Relaxed structures: P-3m1 Ag2F(10-10) on P63/mmc MgMoN2(10-12)

2 cells of Ag2F(10-10) on 1 of MgMoN2(10-12), with [1-210] along [1-210]; the film is strained by +1.9% and −2.1% in the plane and +0.0% along its normal. The learned potential PET-MAD placed the film on the substrate, for up to three pairs of terminations. DFT then relaxed up to 6 Å on each side of the interface, with the rest of the substrate held and the rest of the film rigid, and the same atoms of each slab alone.

The interface (20 Ag, 10 F, 20 Mg, 20 Mo and 40 N atoms), relaxed in r2SCAN+rVV10:
110
Lattice="2.9063 0 0 0 11.6483 0 0 0 50.4" pbc="T T F"
N 1.452 8.853 7.352
N 0 0.19 8.33
Mo 1.456 10.308 8.342
Mg 2.906 7.703 8.416
Mg 1.454 1.771 8.502
N 0.001 3.385 8.695
Mo 1.46 4.795 9.115
N 0 9.605 9.667
N 1.455 6.783 9.821
Mo 0.002 11.52 10.561
N 1.455 1.378 10.692
Mg 0.003 2.894 10.858
Mg 1.454 8.72 10.877
N 1.455 4.501 11.047
Mo 0.002 6.049 11.219
N 1.453 10.711 11.844
N 0.001 7.923 12.2
Mo 1.453 0.941 12.759
N 0 2.469 12.948
Mg 1.453 4.035 13.128
Mg 0 9.859 13.128
N 0 5.6 13.309
Mo 1.453 7.128 13.507
N 0 0.138 14.065
N 1.453 9.018 14.461
Mo 0 2.029 15.02
N 1.453 3.557 15.218
Mg 0 5.122 15.398
Mg 1.453 10.946 15.398
N 1.453 6.688 15.578
Mo 0 8.216 15.777
N 1.453 1.226 16.335
N 0 10.106 16.731
Mo 1.453 3.116 17.29
N 0 4.644 17.488
Mg 0 0.386 17.668
Mg 1.453 6.21 17.668
N 0 7.775 17.848
Mo 1.453 9.303 18.046
N 0 2.314 18.605
N 1.453 11.194 19.001
Mo 0 4.204 19.559
N 1.453 5.732 19.758
Mg 1.453 1.473 19.938
Mg 0 7.298 19.938
N 1.453 8.863 20.118
Mo 0 10.391 20.316
N 1.453 3.401 20.875
N 0 0.633 21.271
Mo 1.453 5.292 21.829
N 0 6.82 22.027
Mg 0 2.561 22.207
Mg 1.453 8.385 22.207
N 0 9.951 22.388
Mo 1.453 11.479 22.586
N 0 4.489 23.144
N 1.453 1.721 23.54
Mo 0 6.38 24.099
N 1.453 7.908 24.297
Mg 1.453 3.649 24.477
Mg 0 9.473 24.477
N 1.453 11.039 24.645
Mo 2.906 0.914 24.842
N 1.453 5.598 25.426
N 0 2.8 25.795
Mo 1.453 7.483 26.374
N 2.906 9.037 26.547
Mg 2.906 4.784 26.82
Mg 1.453 10.608 26.75
N 2.906 0.464 26.915
Mo 1.453 1.976 27.088
N 2.906 6.756 27.735
N 1.453 3.833 28.029
Mo 2.906 8.651 28.53
N 1.452 10.08 28.948
Mg 2.905 0.049 29.145
N 1.452 1.594 29.126
Mo 2.905 3.091 29.34
Mg 1.453 6.081 29.421
N 2.906 4.772 30.131
F 2.905 7.497 30.315
F 2.904 2.356 31.298
Ag 1.449 10.032 31.351
Ag 1.451 4.588 31.901
Ag 1.448 0.899 32.635
Ag 1.446 7.061 33.057
Ag 2.901 10.471 33.746
Ag 2.902 4.752 34.183
F 1.448 2.721 34.276
F 1.446 8.812 34.736
Ag 2.9 1.187 35.428
Ag 2.899 7.07 35.643
Ag 1.447 10.675 36.439
Ag 1.447 4.843 36.57
F 2.9 3.057 37.3
F 2.9 8.882 37.3
Ag 1.445 1.293 38.155
Ag 1.445 7.117 38.155
Ag 2.901 4.873 39.055
Ag 2.901 10.698 39.055
F 1.453 3.309 40.133
F 1.453 9.133 40.133
Ag 2.893 1.399 40.587
Ag 2.893 7.223 40.587
Ag 1.437 5.22 41.895
Ag 1.437 11.044 41.895
Ag 1.44 1.971 42.896
Ag 1.44 7.795 42.896
F 2.896 3.775 43.053
F 2.896 9.6 43.053

The slab of P63/mmc MgMoN2(10-12) alone (20 Mg, 20 Mo and 40 N atoms), relaxed in r2SCAN+rVV10:
80
Lattice="2.9063 0 0 0 11.6483 0 0 0 36" pbc="T T F"
N 1.452 8.853 6.551
N 0 0.19 7.529
Mo 1.456 10.308 7.541
Mg 2.906 7.703 7.615
Mg 1.454 1.771 7.701
N 0.001 3.385 7.894
Mo 1.46 4.795 8.314
N 0 9.605 8.866
N 1.455 6.783 9.02
Mo 0.002 11.52 9.76
N 1.455 1.378 9.891
Mg 0.003 2.894 10.057
Mg 1.454 8.72 10.076
N 1.455 4.501 10.246
Mo 0.002 6.049 10.418
N 1.453 10.711 11.043
N 0.001 7.923 11.399
Mo 1.453 0.941 11.958
N 0 2.469 12.147
Mg 1.453 4.035 12.327
Mg 0 9.859 12.327
N 0 5.6 12.508
Mo 1.453 7.128 12.706
N 0 0.138 13.264
N 1.453 9.018 13.66
Mo 0 2.029 14.219
N 1.453 3.557 14.417
Mg 0 5.122 14.597
Mg 1.453 10.946 14.597
N 1.453 6.688 14.777
Mo 0 8.216 14.976
N 1.453 1.226 15.534
N 0 10.106 15.93
Mo 1.453 3.116 16.489
N 0 4.644 16.687
Mg 0 0.386 16.867
Mg 1.453 6.21 16.867
N 0 7.775 17.047
Mo 1.453 9.303 17.245
N 0 2.314 17.804
N 1.453 11.194 18.2
Mo 0 4.204 18.758
N 1.453 5.732 18.956
Mg 1.453 1.473 19.137
Mg 0 7.298 19.137
N 1.453 8.863 19.317
Mo 0 10.391 19.515
N 1.453 3.401 20.073
N 0 0.633 20.47
Mo 1.453 5.292 21.028
N 0 6.82 21.226
Mg 0 2.561 21.406
Mg 1.453 8.385 21.406
N 0 9.951 21.587
Mo 1.453 11.479 21.785
N 0 4.489 22.343
N 1.453 1.721 22.739
Mo 0 6.38 23.298
N 1.453 7.908 23.496
Mg 1.453 3.649 23.676
Mg 0 9.473 23.676
N 1.453 11.04 23.85
Mo 0 0.913 24.045
N 1.453 5.586 24.61
N 0 2.79 24.977
Mo 1.453 7.466 25.592
N 0 9.012 25.772
Mg 0 4.8 25.946
Mg 1.453 10.604 25.967
N 0 0.482 26.123
Mo 1.453 1.987 26.274
N 0 6.711 26.963
N 1.453 3.909 27.164
Mo 0 8.698 27.741
N 1.453 10.117 28.119
Mg 0 0.085 28.322
Mg 1.453 5.888 28.436
N 1.453 1.688 28.468
Mo 0 3.209 28.468
N 2.905 4.67 29.453

The strained slab of P-3m1 Ag2F(10-10) alone (20 Ag and 10 F atoms), relaxed in r2SCAN+rVV10:
30
Lattice="2.9063 0 0 0 11.6483 0 0 0 25.6" pbc="T T F"
F 2.894 8.127 7.049
F 2.896 2.3 7.053
Ag 1.444 4.1 7.272
Ag 1.442 9.926 7.272
Ag 1.443 0.854 8.213
Ag 1.441 6.677 8.205
Ag 2.896 4.709 9.567
Ag 2.895 10.529 9.569
F 1.442 2.79 9.972
F 1.44 8.609 9.968
Ag 2.895 1.245 11.03
Ag 2.894 7.069 11.032
Ag 1.442 4.89 12.016
Ag 1.442 10.716 12.017
F 2.897 3.114 12.783
F 2.897 8.938 12.783
Ag 1.442 1.349 13.639
Ag 1.442 7.173 13.639
Ag 2.898 4.93 14.539
Ag 2.898 10.754 14.539
F 1.45 3.365 15.617
F 1.45 9.19 15.617
Ag 2.89 1.455 16.071
Ag 2.89 7.279 16.071
Ag 1.434 5.276 17.379
Ag 1.434 11.1 17.379
Ag 1.437 2.027 18.38
Ag 1.437 7.851 18.38
F 2.893 3.832 18.537
F 2.893 9.656 18.537
